Relaxed structures: Ag3NbSe2Te2

In Ag3NbSe2Te2, every Ag atom was replaced by Li or Au. Each began in the structure of Ag3NbSe2Te2, and the atoms and the lattice relaxed within its symmetry.

Ag3NbSe2Te2 (Cmm2), relaxed in HSE06:
{"group": "Cmm2", "cell": {"a": 8.752, "b": 9.285, "c": 6.377}, "sites": [["Ag", "2a", 0, 0, 0.9973], ["Ag", "4c", 0.25, 0.25, 0.5034], ["Nb", "2a", 0, 0, 0.4979], ["Se", "4e", 0, 0.2141, 0.2761], ["Te", "4d", 0.2479, 0.5, 0.74]]}

Au3NbSe2Te2 (Cmm2), relaxed in HSE06:
{"group": "Cmm2", "cell": {"a": 8.571, "b": 8.97, "c": 6.196}, "sites": [["Au", "2a", 0, 0, 0.9928], ["Au", "4c", 0.25, 0.25, 0.5053], ["Nb", "2a", 0, 0, 0.4971], ["Se", "4e", 0, 0.2238, 0.2674], ["Te", "4d", 0.24, 0.5, 0.7495]]}

Au3NbSe2Te2 (Cmm2), held on the lattice of Ag3NbSe2Te2, relaxed in HSE06:
{"group": "Cmm2", "cell": {"a": 8.746, "b": 9.281, "c": 6.374}, "sites": [["Au", "2a", 0, 0, 0.9894], ["Au", "4c", 0.25, 0.25, 0.5087], ["Nb", "2a", 0, 0, 0.4965], ["Se", "4e", 0, 0.2155, 0.2743], ["Te", "4d", 0.2461, 0.5, 0.7412]]}
